Relaxed structures: C2/m Pt3Si(110) on C2/c ZnSiO3(110)

4 cells of Pt3Si(110) on 3 of ZnSiO3(110), with [001] along [001]; the film is strained by +0.1% and −2.0% in the plane and +1.2% along its normal. The learned potential PET-MAD placed the film on the substrate, for up to three pairs of terminations. DFT then relaxed up to 6 Å on each side of the interface, with the rest of the substrate held and the rest of the film rigid, and the same atoms of each slab alone.

The interface (108 O, 72 Pt, 60 Si and 36 Zn atoms), relaxed in r2SCAN+rVV10:
276
Lattice="5.2836 0 0 0.0548 19.2781 0 0 0 46.08" pbc="T T F"
O 0.336 5.266 6.869
O 3.876 11.692 6.869
O 2.133 18.118 6.869
O 0.412 2.439 7.372
O 3.953 8.865 7.372
O 2.21 15.291 7.372
Zn 1.426 0.516 7.512
Zn 4.966 6.942 7.512
Zn 3.223 13.368 7.512
Si 0.43 4.017 7.843
Si 3.971 10.443 7.843
Si 2.228 16.869 7.843
O 3.279 6.35 8.292
O 1.536 12.776 8.292
O 5.077 19.202 8.292
Zn 4.291 1.724 8.542
Zn 2.548 8.149 8.542
Zn 0.806 14.576 8.542
O 4.341 3.978 8.845
O 2.598 10.404 8.845
O 0.856 16.83 8.845
O 1.712 4.188 8.863
O 5.253 10.614 8.863
O 3.51 17.04 8.863
O 2.535 1.088 9.075
O 0.792 7.514 9.075
O 4.332 13.94 9.075
Si 3.084 5.01 9.155
Si 1.341 11.436 9.155
Si 4.882 17.862 9.155
Si 2.087 1.399 10.596
O 0.555 2.017 10.574
Si 0.345 7.824 10.596
O 4.095 8.443 10.574
Si 3.885 14.251 10.596
O 2.352 14.869 10.574
O 2.975 5.383 10.729
O 1.232 11.809 10.729
O 4.773 18.235 10.729
O 3.216 2.472 11.114
O 1.473 8.898 11.114
O 5.013 15.324 11.114
Zn 1.373 4.825 11.567
Zn 4.913 11.251 11.567
Zn 3.17 17.677 11.567
O 2.109 0.181 11.678
Si 4.729 2.445 11.726
O 0.366 6.607 11.678
Si 2.986 8.871 11.726
O 3.907 13.033 11.678
Si 1.243 15.297 11.726
O 5.099 3.924 12.231
O 3.356 10.35 12.231
O 1.613 16.776 12.231
Zn 4.018 5.697 12.44
Zn 2.275 12.123 12.44
Zn 0.532 18.549 12.44
O 4.785 1.278 12.859
O 3.042 7.704 12.859
O 1.299 14.13 12.859
O 2.351 5.031 13.357
O 0.608 11.457 13.357
O 4.149 17.883 13.357
Zn 3.119 0.612 13.775
Zn 1.376 7.038 13.775
Zn 4.916 13.464 13.775
O 2.037 2.385 13.984
O 0.294 8.811 13.984
O 3.834 15.237 13.984
O 4.993 6.125 14.445
O 3.25 12.55 14.445
O 1.507 18.977 14.445
Si 2.346 3.879 14.512
Si 0.603 10.305 14.512
Si 4.143 16.731 14.512
Zn 0.477 1.469 14.628
Zn 4.018 7.895 14.628
Zn 2.275 14.321 14.628
O 3.812 3.898 15.226
O 2.069 10.325 15.226
O 0.326 16.75 15.226
O 4.2 0.829 15.548
O 2.458 7.255 15.548
O 0.715 13.681 15.548
O 1.171 4.26 15.587
Si 4.987 4.975 15.603
O 4.711 10.686 15.587
Si 3.244 11.401 15.603
O 2.968 17.112 15.587
Si 1.502 17.827 15.603
Si 3.892 1.363 17.038
Si 2.149 7.789 17.038
Si 0.406 14.215 17.038
O 2.425 2.078 17.055
O 4.679 5.509 17.094
O 0.682 8.504 17.055
O 2.936 11.935 17.094
O 4.223 14.93 17.055
O 1.193 18.361 17.094
O 5.067 2.44 17.415
O 3.324 8.866 17.415
O 1.581 15.292 17.415
Zn 3.119 4.87 18.014
Zn 1.376 11.296 18.014
Zn 4.916 17.722 18.014
Si 1.25 2.46 18.13
Si 4.79 8.886 18.13
Si 3.047 15.312 18.13
O 3.886 0.214 18.196
O 2.143 6.64 18.196
O 0.4 13.066 18.196
O 1.559 3.953 18.657
O 5.099 10.379 18.657
O 3.356 16.805 18.657
Zn 0.477 5.726 18.866
Zn 4.018 12.152 18.866
Zn 2.275 18.578 18.866
O 1.244 1.307 19.285
O 4.785 7.733 19.285
O 3.042 14.159 19.285
O 4.094 5.06 19.783
O 2.351 11.486 19.783
O 0.608 17.912 19.783
Zn 4.862 0.641 20.201
Zn 3.119 7.067 20.201
Zn 1.376 13.493 20.201
O 0.321 15.266 20.334
O 3.764 2.413 20.367
O 2.087 8.876 20.428
Si 4.081 3.891 20.905
O 1.462 6.166 20.888
Si 0.586 16.744 20.922
O 3.256 18.997 20.939
Zn 0.512 8.004 21.015
Si 2.35 10.377 20.991
O 5.041 12.607 21.008
Zn 4.061 14.36 21.017
Zn 2.233 1.463 21.056
O 0.258 3.93 21.634
O 3.793 10.426 21.741
O 2.027 16.773 21.669
O 0.643 0.859 21.928
O 4.257 7.373 21.918
O 2.542 13.631 21.903
O 2.923 4.287 22.005
Si 1.449 4.991 22.006
O 4.642 17.038 21.966
O 1.146 10.689 22.055
Si 3.21 17.817 22.075
Si 4.988 11.455 22.169
O 3.972 1.99 23.289
O 0.714 14.789 23.311
Si 0.205 1.351 23.399
Si 3.913 7.832 23.423
O 2.434 8.542 23.427
Si 2.197 14.091 23.397
O 1.121 5.449 23.527
O 2.944 18.302 23.595
O 4.745 11.904 23.721
O 1.319 2.52 23.793
O 3.355 15.173 23.835
O 5.085 8.895 23.9
Zn 4.725 4.861 24.132
Si 4.882 15.378 24.326
Si 2.838 2.441 24.381
O 3.831 6.559 24.413
O 0.178 0.227 24.537
Si 1.284 8.761 24.549
O 2.129 12.89 24.489
O 5.2 16.874 24.751
Zn 1.487 17.999 24.822
O 3.329 3.88 24.932
Zn 3.393 11.54 25.143
Zn 2.209 5.762 25.216
Zn 4.054 18.386 25.339
O 1.764 10.114 25.404
Zn 0.493 12.397 25.401
O 2.757 1.221 25.454
O 1.278 7.512 25.555
O 5.089 14.423 25.645
Si 2.592 0.834 27.065
Si 2.075 10.041 27.142
Si 5.151 14.735 27.297
Pt 4.393 10.072 27.375
Pt 1.792 17.941 27.386
Pt 4.857 0.437 27.557
Pt 2.003 5.195 27.648
Pt 1.159 7.891 27.621
Pt 3.927 12.676 27.576
Pt 3.974 3.121 27.739
Si 4.994 5.276 27.652
Pt 2.143 15.09 27.715
Pt 4.322 16.935 27.747
Pt 3.814 7.351 27.782
Pt 1.296 12.211 27.863
Pt 1.295 2.576 27.98
Pt 1.305 9.854 29.558
Pt 4.094 14.589 29.613
Pt 1.338 0.163 29.713
Pt 3.881 5.022 29.76
Si 3.018 16.699 29.759
Si 2.854 7.154 29.964
Pt 3.972 9.246 30.009
Pt 0.715 16.709 29.972
Pt 4.037 18.828 30.02
Si 0.212 2.207 30.09
Pt 0.531 7.095 30.1
Si 0.239 11.912 30.064
Pt 3.188 11.881 30.107
Pt 1.407 14.021 30.081
Pt 3.17 2.232 30.153
Pt 1.263 4.385 30.161
Pt 2.121 8.479 32.037
Si 5.081 8.511 32.047
Pt 4.01 15.991 32.037
Pt 2.173 18.088 32.032
Si 5.136 18.104 32.035
Si 2.451 3.657 32.105
Pt 4.756 3.658 32.117
Pt 3.975 6.372 32.138
Pt 1.353 11.131 32.119
Si 2.483 13.306 32.096
Pt 4.799 13.301 32.059
Pt 1.328 1.492 32.162
Pt 3.97 0.959 32.523
Pt 1.342 5.779 32.523
Pt 3.997 10.598 32.523
Pt 1.369 15.418 32.523
Pt 1.394 3.429 34.212
Pt 4.05 8.248 34.212
Pt 1.422 13.068 34.212
Pt 4.077 17.887 34.212
Pt 4.036 2.877 34.627
Pt 1.408 7.697 34.627
Pt 4.063 12.516 34.627
Pt 1.435 17.336 34.627
Pt 0.612 0.725 34.685
Si 2.944 0.71 34.697
Si 0.316 5.529 34.697
Pt 3.267 5.544 34.685
Si 2.971 10.349 34.697
Pt 0.639 10.364 34.685
Si 0.343 15.168 34.697
Pt 3.295 15.183 34.685
Pt 2.167 2.147 36.587
Pt 4.822 6.967 36.587
Pt 2.194 11.786 36.587
Pt 4.85 16.606 36.587
Pt 4.023 0.005 36.694
Pt 1.394 4.825 36.694
Pt 4.05 9.644 36.694
Pt 1.422 14.464 36.694
Si 5.159 2.067 36.98
Si 2.531 6.886 36.98
Si 5.187 11.706 36.98
Si 2.559 16.525 36.98
Pt 4.052 4.148 37.053
Pt 1.423 8.968 37.053
Pt 4.079 13.787 37.053
Pt 1.451 18.607 37.053
Pt 1.215 1.25 39.048
Pt 3.858 1.836 38.993
Pt 3.87 6.069 39.048
Pt 1.23 6.656 38.993
Pt 1.242 10.889 39.048
Pt 3.885 11.475 38.993
Pt 3.898 15.708 39.048
Pt 1.257 16.295 38.993
Pt 0.539 3.938 39.195
Si 2.834 3.954 39.206
Si 0.206 8.773 39.206
Pt 3.195 8.758 39.195
Pt 0.567 13.578 39.195
Si 2.862 13.593 39.206
Si 0.234 18.412 39.206
Pt 3.222 18.397 39.195

The strained slab of C2/m Pt3Si(110) alone (72 Pt and 24 Si atoms), relaxed in r2SCAN+rVV10:
96
Lattice="5.2836 0 0 0.0548 19.2781 0 0 0 25.6" pbc="T T F"
Si 2.381 0.704 6.992
Pt 4.708 0.721 7.05
Pt 1.382 2.819 6.968
Pt 4.018 3.392 7.03
Pt 2.081 5.54 7.048
Si 5.037 5.523 6.99
Pt 4.039 7.638 6.967
Pt 1.391 8.211 7.029
Si 2.408 10.344 6.992
Pt 4.736 10.36 7.049
Pt 1.409 12.458 6.967
Pt 4.045 13.031 7.03
Si 5.064 15.163 6.992
Pt 4.065 17.277 6.971
Pt 1.417 17.85 7.032
Pt 2.107 15.18 7.05
Si 0.103 2.359 8.917
Si 2.759 7.178 8.915
Si 0.131 11.996 8.916
Si 2.786 16.817 8.92
Pt 1.221 0.298 9.169
Pt 3.878 5.117 9.168
Pt 1.249 9.935 9.169
Pt 3.904 14.755 9.169
Pt 3.128 2.253 9.522
Pt 1.265 4.368 9.465
Pt 0.5 7.073 9.522
Pt 3.919 9.186 9.465
Pt 3.155 11.892 9.521
Pt 1.291 14.005 9.465
Pt 0.526 16.711 9.521
Pt 3.947 18.827 9.465
Pt 4.73 3.6 11.444
Pt 2.102 8.419 11.445
Pt 4.756 13.239 11.445
Pt 2.129 18.058 11.444
Si 2.402 3.647 11.463
Si 5.058 8.466 11.463
Si 2.429 13.285 11.463
Si 5.085 18.105 11.464
Pt 1.304 1.496 11.592
Pt 3.959 6.315 11.592
Pt 1.331 11.135 11.591
Pt 3.986 15.955 11.591
Pt 3.933 0.946 11.924
Pt 1.304 5.765 11.924
Pt 3.96 10.585 11.924
Pt 1.332 15.404 11.924
Pt 1.357 3.415 13.613
Pt 4.013 8.235 13.613
Pt 1.384 13.054 13.613
Pt 4.04 17.874 13.613
Pt 3.998 2.864 14.028
Pt 1.37 7.683 14.028
Pt 4.026 12.503 14.028
Pt 1.397 17.322 14.028
Pt 0.574 0.711 14.086
Si 2.907 0.697 14.098
Si 0.279 5.516 14.098
Pt 3.23 5.531 14.086
Si 2.934 10.335 14.098
Pt 0.602 10.35 14.086
Si 0.306 15.155 14.098
Pt 3.257 15.17 14.086
Pt 2.13 2.134 15.989
Pt 4.785 6.953 15.989
Pt 2.157 11.773 15.989
Pt 4.812 16.592 15.989
Pt 1.357 4.811 16.096
Pt 4.013 9.631 16.096
Pt 1.384 14.45 16.096
Pt 4.04 19.27 16.096
Si 5.122 2.053 16.381
Si 2.494 6.873 16.381
Si 5.149 11.692 16.381
Si 2.521 16.512 16.381
Pt 4.014 4.135 16.455
Pt 1.386 8.954 16.455
Pt 4.041 13.774 16.455
Pt 1.413 18.593 16.455
Pt 1.177 1.236 18.449
Pt 3.821 1.823 18.395
Pt 3.833 6.056 18.449
Pt 1.192 6.642 18.395
Pt 1.205 10.876 18.449
Pt 3.848 11.462 18.395
Pt 3.86 15.695 18.449
Pt 1.22 16.281 18.395
Pt 0.502 3.925 18.596
Si 2.797 3.94 18.608
Pt 3.157 8.745 18.596
Si 0.169 8.76 18.608
Pt 0.529 13.564 18.596
Si 2.824 13.579 18.608
Si 0.196 18.399 18.608
Pt 3.185 18.384 18.596

The interface (108 O, 72 Pt, 60 Si and 36 Zn atoms), relaxed in r2SCAN+rVV10:
276
Lattice="5.2836 0 0 0.0548 19.2781 0 0 0 46.08" pbc="T T F"
O 0.336 5.266 6.852
O 3.876 11.692 6.852
O 2.133 18.118 6.852
O 0.412 2.439 7.355
O 3.953 8.865 7.355
O 2.21 15.291 7.355
Zn 1.426 0.516 7.495
Zn 4.966 6.942 7.495
Zn 3.223 13.368 7.495
Si 0.43 4.017 7.826
Si 3.971 10.443 7.826
Si 2.228 16.869 7.826
O 3.279 6.35 8.275
O 1.536 12.776 8.275
O 5.077 19.202 8.275
Zn 4.291 1.724 8.525
Zn 2.548 8.149 8.525
Zn 0.806 14.576 8.525
O 4.341 3.978 8.828
O 1.712 4.188 8.845
O 2.598 10.404 8.828
O 5.253 10.614 8.845
O 0.856 16.83 8.828
O 3.51 17.04 8.845
O 2.535 1.088 9.058
Si 3.084 5.01 9.138
O 0.792 7.514 9.058
Si 1.341 11.436 9.138
O 4.332 13.94 9.058
Si 4.882 17.862 9.138
Si 2.087 1.399 10.579
O 0.555 2.017 10.557
Si 0.345 7.824 10.579
O 4.095 8.443 10.557
Si 3.885 14.251 10.579
O 2.352 14.869 10.557
O 2.975 5.383 10.711
O 1.232 11.809 10.711
O 4.773 18.235 10.711
O 3.216 2.472 11.097
O 1.473 8.898 11.097
O 5.013 15.324 11.097
Zn 1.373 4.825 11.549
Zn 4.913 11.251 11.549
Zn 3.17 17.677 11.549
O 2.109 0.181 11.661
Si 4.729 2.445 11.709
O 0.366 6.607 11.661
Si 2.986 8.871 11.709
O 3.907 13.033 11.661
Si 1.243 15.297 11.709
O 5.099 3.924 12.214
O 3.356 10.35 12.214
O 1.613 16.776 12.214
Zn 4.018 5.697 12.423
Zn 2.275 12.123 12.423
Zn 0.532 18.549 12.423
O 4.785 1.278 12.841
O 3.042 7.704 12.841
O 1.299 14.13 12.841
O 2.351 5.031 13.339
O 0.608 11.457 13.339
O 4.149 17.883 13.339
Zn 3.119 0.612 13.758
Zn 1.376 7.038 13.758
Zn 4.916 13.464 13.758
O 2.037 2.385 13.967
O 0.294 8.811 13.967
O 3.834 15.237 13.967
O 4.993 6.125 14.428
O 3.25 12.55 14.428
O 1.507 18.977 14.428
Si 2.346 3.879 14.494
Si 0.603 10.305 14.494
Si 4.143 16.731 14.494
Zn 0.477 1.469 14.61
Zn 4.018 7.895 14.61
Zn 2.275 14.321 14.61
O 3.812 3.898 15.209
O 2.069 10.325 15.209
O 0.326 16.75 15.209
O 4.2 0.829 15.53
O 2.458 7.255 15.53
O 0.715 13.681 15.53
O 1.171 4.26 15.569
Si 4.987 4.975 15.585
O 4.711 10.686 15.569
Si 3.244 11.401 15.585
O 2.968 17.112 15.569
Si 1.502 17.827 15.585
Si 3.892 1.363 17.021
O 2.425 2.078 17.037
Si 2.149 7.789 17.021
O 0.682 8.504 17.037
Si 0.406 14.215 17.021
O 4.223 14.93 17.037
O 4.679 5.509 17.076
O 2.936 11.935 17.076
O 1.193 18.361 17.076
O 5.067 2.44 17.398
O 3.324 8.866 17.398
O 1.581 15.292 17.398
Zn 3.119 4.87 17.996
Zn 1.376 11.296 17.996
Zn 4.916 17.722 17.996
Si 1.25 2.46 18.112
Si 4.79 8.886 18.112
Si 3.047 15.312 18.112
O 3.886 0.214 18.179
O 2.143 6.64 18.179
O 0.4 13.066 18.179
O 1.559 3.953 18.64
O 5.099 10.379 18.64
O 3.356 16.805 18.64
Zn 0.477 5.726 18.849
Zn 4.018 12.152 18.849
Zn 2.275 18.578 18.849
O 1.244 1.307 19.267
O 4.785 7.733 19.267
O 3.042 14.159 19.267
O 4.094 5.06 19.765
O 2.351 11.486 19.765
O 0.608 17.912 19.765
Zn 4.862 0.641 20.184
Zn 3.119 7.067 20.184
Zn 1.376 13.493 20.184
O 3.795 2.416 20.359
O 2.052 8.861 20.405
O 0.323 15.287 20.358
Si 4.11 3.895 20.896
O 1.48 6.156 20.884
Si 0.578 16.777 20.931
O 3.264 19.015 20.906
Zn 2.245 1.488 21.024
Zn 0.498 7.958 21.005
Si 2.338 10.357 20.954
O 5.011 12.607 20.985
Zn 4.054 14.386 20.995
O 0.281 3.936 21.642
O 3.809 10.362 21.653
O 2.013 16.832 21.687
O 0.693 0.844 21.917
O 4.254 7.276 21.902
O 2.482 13.761 21.865
O 2.951 4.271 21.993
Si 1.488 4.984 22.007
O 1.155 10.708 22.038
O 4.644 17.089 21.982
Si 4.965 11.418 22.105
Si 3.207 17.873 22.078
Si 2.111 14.269 23.333
O 0.581 14.869 23.33
Si 0.37 1.311 23.425
O 4.157 1.994 23.377
Si 3.94 7.742 23.411
O 2.495 8.509 23.412
O 1.193 5.45 23.534
O 2.953 18.403 23.586
O 4.627 11.829 23.652
O 3.214 15.415 23.73
O 1.516 2.438 23.806
O 5.147 8.761 23.86
Zn 4.813 4.858 24.126
Si 4.724 15.478 24.325
O 2.108 13.051 24.408
Si 3.011 2.427 24.462
O 3.869 6.522 24.454
Si 1.332 8.662 24.522
O 0.364 0.177 24.563
O 3.399 3.936 24.908
O 5.16 16.884 24.927
Zn 1.576 17.867 24.914
Zn 3.254 11.614 25.089
Zn 0.42 12.544 25.111
Zn 2.281 5.638 25.297
O 1.637 10.094 25.31
Zn 4.051 18.7 25.294
O 4.636 14.333 25.505
O 1.43 7.454 25.599
O 3.064 1.359 25.673
Si 1.558 10.047 27.045
Si 4.427 14.397 27.179
Pt 2.776 17.239 27.183
Pt 0.078 2.747 27.466
Pt 2.492 7.945 27.484
Pt 0.207 12.305 27.543
Pt 2.884 11.854 27.645
Pt 2.751 2.028 27.668
Pt 1.925 4.783 27.732
Pt 5.253 6.909 27.67
Pt 0.189 16.489 27.651
Si 4.264 4.763 27.75
Pt 4.63 9.649 27.8
Pt 2.095 14.45 27.754
Si 1.729 19.172 27.818
Pt 4.705 19.183 27.855
Si 1.214 6.259 29.61
Si 3.875 1.37 29.723
Pt 3.536 6.199 29.704
Si 3.984 11.027 29.724
Si 1.304 15.83 29.655
Pt 3.643 15.806 29.685
Pt 0.923 1.357 29.761
Pt 1.049 10.983 29.808
Pt 0.159 4.087 29.852
Pt 2.89 8.885 29.895
Pt 0.283 13.694 29.896
Pt 2.871 18.47 29.865
Pt 2.796 3.459 30.167
Pt 0.238 8.343 30.196
Pt 2.923 13.132 30.211
Pt 0.233 17.914 30.244
Pt 2.871 1.159 31.908
Pt 0.247 5.989 31.861
Pt 2.922 10.798 31.926
Pt 0.279 15.621 31.902
Pt 0.232 0.598 32.308
Pt 2.887 5.418 32.308
Pt 0.259 10.237 32.308
Pt 2.914 15.057 32.308
Si 1.795 3.251 32.378
Pt 4.747 3.265 32.366
Pt 2.119 8.085 32.366
Si 4.451 8.07 32.378
Si 1.823 12.89 32.378
Pt 4.774 12.904 32.366
Pt 2.146 17.724 32.366
Si 4.478 17.709 32.378
Si 4 4.665 34.338
Si 1.372 9.485 34.338
Si 4.027 14.304 34.338
Si 1.399 19.124 34.338
Pt 2.908 2.498 34.409
Pt 1.049 4.65 34.35
Pt 0.28 7.318 34.409
Pt 3.704 9.47 34.35
Pt 2.936 12.137 34.409
Pt 1.076 14.289 34.35
Pt 0.307 16.957 34.409
Pt 3.732 19.109 34.35
Pt 0.261 1.937 34.83
Pt 2.916 6.757 34.83
Pt 0.288 11.576 34.83
Pt 2.943 16.396 34.83
Pt 2.968 4.426 36.479
Pt 0.339 9.246 36.479
Pt 2.995 14.066 36.479
Pt 0.367 18.885 36.479
Pt 0.318 3.831 36.864
Pt 2.973 8.65 36.864
Pt 0.345 13.47 36.864
Pt 3.001 18.289 36.864
Pt 2.214 1.746 36.952
Pt 4.869 6.566 36.952
Pt 2.241 11.385 36.952
Pt 4.897 16.205 36.952
Si 4.532 1.683 37.065
Si 1.904 6.502 37.065
Si 4.56 11.322 37.065
Si 1.931 16.141 37.065
Pt 0.387 1 39.047
Si 1.471 3.106 39.045
Pt 3.811 3.13 38.965
Pt 3.042 5.819 39.047
Pt 1.183 7.95 38.965
Si 4.126 7.925 39.045
Pt 0.414 10.639 39.047
Si 1.498 12.745 39.045
Pt 3.839 12.769 38.965
Pt 3.07 15.458 39.047
Pt 1.21 17.589 38.965
Si 4.154 17.564 39.045
Pt 3.061 0.352 39.232
Pt 0.433 5.172 39.232
Pt 3.088 9.991 39.232
Pt 0.46 14.811 39.232

The strained slab of C2/m Pt3Si(110) alone (72 Pt and 24 Si atoms), relaxed in r2SCAN+rVV10:
96
Lattice="5.2836 0 0 0.0548 19.2781 0 0 0 25.6" pbc="T T F"
Pt 0.047 2.707 6.904
Pt 2.703 7.526 6.904
Pt 0.075 12.346 6.904
Pt 2.729 17.166 6.905
Pt 2.726 2.071 7.088
Si 4.317 4.788 7.096
Pt 0.098 6.89 7.088
Si 1.689 9.608 7.096
Pt 2.754 11.71 7.088
Si 4.344 14.427 7.095
Pt 0.125 16.529 7.088
Si 1.716 19.247 7.096
Pt 1.973 4.765 7.199
Pt 4.628 9.585 7.199
Pt 2 14.404 7.199
Pt 4.655 19.224 7.199
Si 3.861 1.398 9.072
Si 1.233 6.217 9.071
Si 3.889 11.037 9.072
Si 1.26 15.856 9.071
Pt 0.906 1.357 9.202
Pt 3.561 6.177 9.203
Pt 0.933 10.996 9.202
Pt 3.588 15.816 9.202
Pt 0.159 4.059 9.281
Pt 2.814 8.878 9.281
Pt 0.186 13.698 9.281
Pt 2.842 18.517 9.281
Pt 2.797 3.487 9.662
Pt 0.169 8.306 9.662
Pt 2.824 13.126 9.662
Pt 0.196 17.945 9.662
Pt 2.866 1.145 11.316
Pt 0.237 5.965 11.316
Pt 2.893 10.784 11.316
Pt 0.265 15.604 11.316
Pt 0.211 0.584 11.748
Pt 2.866 5.404 11.748
Pt 0.238 10.223 11.748
Pt 2.894 15.043 11.748
Si 1.775 3.236 11.819
Pt 4.726 3.251 11.807
Pt 2.098 8.071 11.807
Si 4.43 8.056 11.819
Si 1.802 12.876 11.819
Pt 4.753 12.89 11.807
Pt 2.125 17.71 11.807
Si 4.457 17.695 11.819
Pt 2.888 2.484 13.849
Pt 1.028 4.636 13.791
Si 3.979 4.651 13.779
Pt 0.259 7.304 13.849
Si 1.351 9.471 13.779
Pt 3.683 9.456 13.791
Pt 2.915 12.123 13.849
Pt 1.055 14.275 13.791
Si 4.007 14.29 13.779
Pt 0.287 16.943 13.849
Si 1.378 19.11 13.779
Pt 3.711 19.095 13.791
Pt 0.24 1.923 14.27
Pt 2.895 6.743 14.27
Pt 0.267 11.562 14.27
Pt 2.923 16.382 14.27
Pt 2.947 4.412 15.919
Pt 0.319 9.232 15.919
Pt 2.974 14.051 15.919
Pt 0.346 18.871 15.919
Pt 0.297 3.816 16.304
Pt 2.953 8.636 16.304
Pt 0.325 13.455 16.304
Pt 2.98 18.275 16.304
Pt 2.193 1.732 16.392
Pt 4.849 6.552 16.392
Pt 2.22 11.371 16.392
Pt 4.876 16.191 16.392
Si 4.511 1.669 16.506
Si 1.883 6.488 16.506
Si 4.539 11.308 16.506
Si 1.911 16.127 16.506
Pt 3.791 3.116 18.405
Pt 1.163 7.936 18.405
Pt 3.818 12.755 18.405
Pt 1.19 17.575 18.405
Pt 0.366 0.986 18.488
Si 1.45 3.091 18.485
Pt 3.022 5.805 18.488
Si 4.106 7.911 18.485
Pt 0.394 10.625 18.488
Si 1.478 12.73 18.485
Pt 3.049 15.444 18.488
Si 4.133 17.55 18.485
Pt 3.04 0.338 18.673
Pt 0.412 5.157 18.673
Pt 3.068 9.977 18.673
Pt 0.44 14.797 18.673
